Relaxed structures from a DFT study of the reaction BH3(g) → BH2* + H* (dissociative adsorption) at the two atoms of one dimer (bare Ge and bare Ge) on clean Si0.75Ge0.25(001)-2×1, strained to the lattice of Si (−1.0%)

They can include metastable forms and reference structures, such as a clean host or a free molecule. Learned potentials proposed many of the starting structures, and made any amorphous part.

A slab (BGe29H35Si83), relaxed in r2SCAN+rVV10 with the first 64 atoms held:
148
Lattice="15.3748 0 0 0 15.3748 0 0 0 25" pbc="T T F"
H 1.922 0.796 6.033
H 5.766 0.796 6.033
H 9.609 0.796 6.033
H 13.453 0.758 6
H 1.922 3.047 6.033
H 5.766 3.047 6.033
H 9.609 3.047 6.033
H 13.453 3.085 6
H 1.922 4.64 6.033
H 5.766 4.64 6.033
H 9.609 4.602 6
H 13.453 4.602 6
H 1.922 6.891 6.033
H 5.766 6.891 6.033
H 9.609 6.929 6
H 13.453 6.929 6
H 1.922 8.446 6
H 5.766 8.483 6.033
H 9.609 8.483 6.033
H 13.453 8.483 6.033
H 5.766 10.735 6.033
H 9.609 10.735 6.033
H 13.453 10.735 6.033
H 1.922 10.773 6
H 1.922 12.327 6.033
H 5.766 12.327 6.033
H 9.609 12.327 6.033
H 13.453 12.327 6.033
H 1.922 14.579 6.033
H 5.766 14.579 6.033
H 9.609 14.579 6.033
H 13.453 14.579 6.033
Si 1.922 1.922 7.009
Si 5.766 1.922 7.009
Si 9.609 1.922 7.009
Ge 13.453 1.922 7.009
Si 1.922 5.766 7.009
Si 5.766 5.766 7.009
Ge 9.609 5.766 7.009
Ge 13.453 5.766 7.009
Ge 1.922 9.609 7.009
Si 5.766 9.609 7.009
Si 9.609 9.609 7.009
Si 13.453 9.609 7.009
Si 1.922 13.453 7.009
Si 5.766 13.453 7.009
Si 9.609 13.453 7.009
Si 13.453 13.453 7.009
Si 0 1.922 8.391
Ge 3.844 1.922 8.391
Si 7.687 1.922 8.391
Si 11.531 1.922 8.391
Ge 0 5.766 8.391
Si 3.844 5.766 8.391
Si 7.687 5.766 8.391
Si 11.531 5.766 8.391
Si 0 9.609 8.391
Si 3.844 9.609 8.391
Si 7.687 9.609 8.391
Si 11.531 9.609 8.391
Ge 0 13.453 8.391
Ge 3.844 13.453 8.391
Si 7.687 13.453 8.391
Si 11.531 13.453 8.391
Si 7.604 3.846 9.737
Si 11.566 3.84 9.732
Si 7.652 11.53 9.738
Si 11.539 11.533 9.731
Si 7.675 0.002 9.763
Ge 11.585 0 9.797
Si 15.356 0.025 9.776
Si 15.324 3.815 9.774
Si 3.841 3.867 9.77
Si 0.02 7.714 9.768
Si 3.898 7.691 9.756
Ge 7.668 7.684 9.797
Ge 11.566 7.687 9.791
Si 3.842 11.509 9.763
Si 15.349 11.507 9.763
Ge 3.905 15.371 9.84
Ge 9.583 3.834 11.031
Si 1.963 7.697 11.049
Si 9.598 11.527 11.01
Si 1.907 0.009 11.081
Si 9.601 -0.001 11.086
Si 1.889 3.839 11.055
Si 9.625 7.681 11.135
Si 1.904 11.531 11.056
Si 13.425 3.805 11.199
Si 5.725 3.852 11.191
Si 5.757 7.692 11.237
Ge 13.433 11.535 11.223
Ge 5.745 11.554 11.228
Si 13.506 0.007 11.255
Ge 13.52 7.713 11.27
Si 5.838 15.355 11.259
Si 1.906 1.924 12.4
Si 9.59 1.912 12.428
Si 9.603 5.74 12.427
Si 1.908 5.767 12.378
Si 1.924 9.614 12.398
Si 9.609 9.646 12.386
Si 9.585 13.427 12.364
Si 1.919 13.458 12.392
Ge 5.724 1.936 12.65
Si 13.407 1.921 12.639
Si 13.497 13.473 12.65
Ge 13.473 5.707 12.684
Ge 5.736 5.758 12.669
Ge 5.783 9.597 12.715
Si 13.468 9.641 12.709
Si 5.782 13.474 12.688
Si 3.691 1.828 13.944
Si 11.417 1.822 13.93
Si 11.421 5.77 13.939
Si 3.692 5.873 13.942
Si 11.429 9.582 13.917
Si 0.116 9.734 13.949
Si 7.864 9.801 13.948
Si 0.109 13.332 13.933
Si 7.808 13.335 13.928
Si 3.743 13.596 13.91
Ge 11.452 13.559 13.932
Ge 0.045 2.025 13.967
Ge 7.755 2.039 14.03
Si 0.143 5.648 13.961
Ge 7.809 5.606 14.008
Si 3.715 9.465 13.956
Si 2.822 3.852 14.679
Si 0.988 7.696 14.679
Ge 2.869 11.541 14.741
Si 10.486 11.548 14.717
Si 0.978 15.349 14.701
Si 8.694 15.356 14.667
Si 10.526 3.799 14.76
Ge 8.523 7.735 14.927
Ge 11.03 7.687 15.318
Si 10.908 0.025 15.411
Si 3.199 7.672 15.415
Si 0.569 11.54 15.441
Ge 3.264 0.004 15.536
Si 0.623 3.868 15.463
Si 8.27 11.573 15.466
Ge 8.274 3.824 15.717
H 8.341 7.761 16.615
B 9.675 7.723 16.95
H 9.717 6.673 17.518
H 9.773 8.771 17.516

A slab (BGe29H35Si83), relaxed in r2SCAN+rVV10 with the first 64 atoms held:
148
Lattice="15.3748 0 0 0 15.3748 0 0 0 25" pbc="T T F"
H 1.922 0.796 6.033
H 5.766 0.796 6.033
H 9.609 0.796 6.033
H 13.453 0.758 6
H 1.922 3.047 6.033
H 5.766 3.047 6.033
H 9.609 3.047 6.033
H 13.453 3.085 6
H 1.922 4.64 6.033
H 5.766 4.64 6.033
H 9.609 4.602 6
H 13.453 4.602 6
H 1.922 6.891 6.033
H 5.766 6.891 6.033
H 9.609 6.929 6
H 13.453 6.929 6
H 1.922 8.446 6
H 5.766 8.483 6.033
H 9.609 8.483 6.033
H 13.453 8.483 6.033
H 5.766 10.735 6.033
H 9.609 10.735 6.033
H 13.453 10.735 6.033
H 1.922 10.773 6
H 1.922 12.327 6.033
H 5.766 12.327 6.033
H 9.609 12.327 6.033
H 13.453 12.327 6.033
H 1.922 14.579 6.033
H 5.766 14.579 6.033
H 9.609 14.579 6.033
H 13.453 14.579 6.033
Si 1.922 1.922 7.009
Si 5.766 1.922 7.009
Si 9.609 1.922 7.009
Ge 13.453 1.922 7.009
Si 1.922 5.766 7.009
Si 5.766 5.766 7.009
Ge 9.609 5.766 7.009
Ge 13.453 5.766 7.009
Ge 1.922 9.609 7.009
Si 5.766 9.609 7.009
Si 9.609 9.609 7.009
Si 13.453 9.609 7.009
Si 1.922 13.453 7.009
Si 5.766 13.453 7.009
Si 9.609 13.453 7.009
Si 13.453 13.453 7.009
Si 0 1.922 8.391
Ge 3.844 1.922 8.391
Si 7.687 1.922 8.391
Si 11.531 1.922 8.391
Ge 0 5.766 8.391
Si 3.844 5.766 8.391
Si 7.687 5.766 8.391
Si 11.531 5.766 8.391
Si 0 9.609 8.391
Si 3.844 9.609 8.391
Si 7.687 9.609 8.391
Si 11.531 9.609 8.391
Ge 0 13.453 8.391
Ge 3.844 13.453 8.391
Si 7.687 13.453 8.391
Si 11.531 13.453 8.391
Si 7.605 3.845 9.738
Si 11.563 3.84 9.733
Si 7.653 11.531 9.739
Si 11.536 11.532 9.733
Si 7.675 0.001 9.762
Ge 11.584 0 9.797
Si 15.355 0.025 9.778
Si 15.328 3.815 9.772
Si 3.845 3.867 9.77
Si 0.022 7.715 9.769
Si 3.899 7.691 9.756
Ge 7.664 7.684 9.798
Ge 11.56 7.687 9.788
Si 3.846 11.509 9.763
Si 15.355 11.509 9.762
Ge 3.904 15.371 9.84
Ge 9.581 3.834 11.039
Si 9.594 11.526 11.017
Si 1.907 0.01 11.083
Si 9.601 0 11.086
Si 1.893 3.839 11.054
Si 1.965 7.696 11.051
Si 9.623 7.68 11.134
Si 1.908 11.533 11.056
Si 13.427 3.799 11.194
Si 5.728 3.856 11.194
Si 5.753 7.687 11.241
Ge 5.748 11.548 11.232
Ge 13.437 11.543 11.217
Si 13.504 0.009 11.258
Ge 13.515 7.715 11.264
Si 5.837 15.357 11.258
Si 1.905 1.927 12.399
Si 9.588 1.909 12.432
Si 9.581 5.745 12.428
Si 1.914 5.765 12.38
Si 1.928 9.615 12.398
Si 9.583 9.641 12.391
Si 9.583 13.43 12.365
Si 1.92 13.46 12.393
Ge 5.724 1.937 12.649
Si 13.406 1.924 12.644
Ge 13.496 5.705 12.671
Ge 5.754 5.755 12.678
Ge 5.797 9.593 12.719
Si 13.489 9.646 12.698
Si 5.78 13.475 12.684
Si 13.496 13.472 12.654
Si 3.69 1.83 13.944
Si 11.414 1.816 13.937
Si 11.436 5.688 13.913
Si 3.701 5.87 13.938
Si 11.443 9.666 13.89
Si 0.111 13.333 13.935
Si 7.805 13.344 13.924
Si 3.743 13.598 13.911
Ge 11.45 13.57 13.936
Ge 0.047 2.027 13.967
Ge 7.752 2.038 14.034
Si 0.153 5.642 13.965
Ge 7.817 5.688 14.032
Si 3.724 9.464 13.951
Si 0.126 9.735 13.951
Si 7.864 9.712 13.98
Si 2.824 3.854 14.681
Si 0.994 7.694 14.676
Ge 2.88 11.538 14.74
Si 10.439 11.587 14.723
Si 0.976 15.35 14.702
Si 8.693 15.359 14.674
Si 10.472 3.766 14.769
Ge 10.637 7.686 14.913
Ge 8.193 7.747 15.311
Si 10.91 0.026 15.423
Si 3.202 7.671 15.407
Si 0.581 11.541 15.438
Si 8.229 11.558 15.436
Ge 3.262 0.008 15.537
Si 0.625 3.864 15.471
Ge 8.233 3.847 15.701
H 10.906 7.708 16.581
B 9.553 7.725 16.949
H 9.525 6.679 17.525
H 9.56 8.777 17.517

A slab (BGe29H35Si83), relaxed in r2SCAN+rVV10 with the first 64 atoms held:
148
Lattice="15.3748 0 0 0 15.3748 0 0 0 25" pbc="T T F"
H 1.922 0.796 6.033
H 5.766 0.796 6.033
H 9.609 0.796 6.033
H 13.453 0.758 6
H 1.922 3.047 6.033
H 5.766 3.047 6.033
H 9.609 3.047 6.033
H 13.453 3.085 6
H 1.922 4.64 6.033
H 5.766 4.64 6.033
H 9.609 4.602 6
H 13.453 4.602 6
H 1.922 6.891 6.033
H 5.766 6.891 6.033
H 9.609 6.929 6
H 13.453 6.929 6
H 1.922 8.446 6
H 5.766 8.483 6.033
H 9.609 8.483 6.033
H 13.453 8.483 6.033
H 5.766 10.735 6.033
H 9.609 10.735 6.033
H 13.453 10.735 6.033
H 1.922 10.773 6
H 1.922 12.327 6.033
H 5.766 12.327 6.033
H 9.609 12.327 6.033
H 13.453 12.327 6.033
H 1.922 14.579 6.033
H 5.766 14.579 6.033
H 9.609 14.579 6.033
H 13.453 14.579 6.033
Si 1.922 1.922 7.009
Si 5.766 1.922 7.009
Si 9.609 1.922 7.009
Ge 13.453 1.922 7.009
Si 1.922 5.766 7.009
Si 5.766 5.766 7.009
Ge 9.609 5.766 7.009
Ge 13.453 5.766 7.009
Ge 1.922 9.609 7.009
Si 5.766 9.609 7.009
Si 9.609 9.609 7.009
Si 13.453 9.609 7.009
Si 1.922 13.453 7.009
Si 5.766 13.453 7.009
Si 9.609 13.453 7.009
Si 13.453 13.453 7.009
Si 0 1.922 8.391
Ge 3.844 1.922 8.391
Si 7.687 1.922 8.391
Si 11.531 1.922 8.391
Ge 0 5.766 8.391
Si 3.844 5.766 8.391
Si 7.687 5.766 8.391
Si 11.531 5.766 8.391
Si 0 9.609 8.391
Si 3.844 9.609 8.391
Si 7.687 9.609 8.391
Si 11.531 9.609 8.391
Ge 0 13.453 8.391
Ge 3.844 13.453 8.391
Si 7.687 13.453 8.391
Si 11.531 13.453 8.391
Si 7.604 3.849 9.741
Si 11.559 3.845 9.743
Si 7.654 11.527 9.745
Si 11.532 11.527 9.743
Si 7.677 0.002 9.763
Ge 11.591 0.001 9.794
Si 15.361 0.025 9.774
Si 15.327 3.813 9.77
Si 3.838 3.866 9.769
Si 0.025 7.714 9.763
Si 3.893 7.691 9.751
Ge 7.664 7.684 9.793
Ge 11.579 7.687 9.785
Si 3.838 11.51 9.762
Si 15.352 11.509 9.76
Ge 3.908 15.371 9.84
Si 1.963 7.697 11.049
Si 9.588 11.516 11.04
Si 1.911 0.008 11.08
Si 9.607 0.001 11.079
Si 1.888 3.839 11.057
Ge 9.57 3.845 11.06
Si 9.63 7.682 11.111
Si 1.903 11.531 11.057
Si 5.721 3.849 11.189
Si 13.432 3.8 11.194
Si 5.749 7.693 11.225
Ge 13.44 11.537 11.219
Ge 5.741 11.558 11.225
Si 13.513 0.006 11.252
Ge 13.533 7.711 11.264
Si 5.84 15.356 11.26
Si 1.91 1.923 12.399
Si 9.597 1.907 12.436
Si 1.907 5.768 12.378
Si 9.625 5.78 12.449
Si 1.919 9.614 12.398
Si 9.625 9.607 12.411
Si 9.595 13.435 12.369
Si 1.923 13.459 12.393
Si 13.417 1.917 12.636
Si 13.506 13.473 12.648
Ge 5.726 1.936 12.654
Ge 13.493 5.702 12.67
Ge 5.717 5.763 12.653
Ge 5.759 9.593 12.701
Si 13.485 9.641 12.696
Si 5.782 13.475 12.69
Si 3.693 1.827 13.946
Si 11.433 1.814 13.932
Si 11.463 5.805 13.932
Si 3.684 5.876 13.943
Si 11.468 9.539 13.913
Si 0.115 13.331 13.935
Si 7.813 13.347 13.923
Si 3.745 13.596 13.913
Ge 11.466 13.559 13.933
Ge 0.051 2.024 13.968
Ge 7.759 2.039 14.032
Si 0.146 5.648 13.961
Ge 7.767 5.652 14.013
Si 3.702 9.46 13.958
Si 0.118 9.732 13.951
Si 7.819 9.769 13.953
Si 10.577 3.82 14.724
Si 2.819 3.851 14.677
Si 0.975 7.695 14.697
Ge 2.866 11.541 14.74
Si 10.538 11.519 14.69
Si 0.983 15.347 14.702
Si 8.702 15.361 14.678
Ge 8.626 7.736 14.855
Si 10.919 0.022 15.421
Si 3.196 7.67 15.425
Ge 11.073 7.683 15.416
Si 0.568 11.537 15.443
Si 8.314 11.565 15.418
Ge 3.271 0.004 15.541
Si 0.623 3.869 15.464
Ge 8.319 3.844 15.677
H 13.334 7.665 16.541
B 12.273 7.717 17.143
H 11.982 6.716 17.747
H 12.034 8.778 17.661
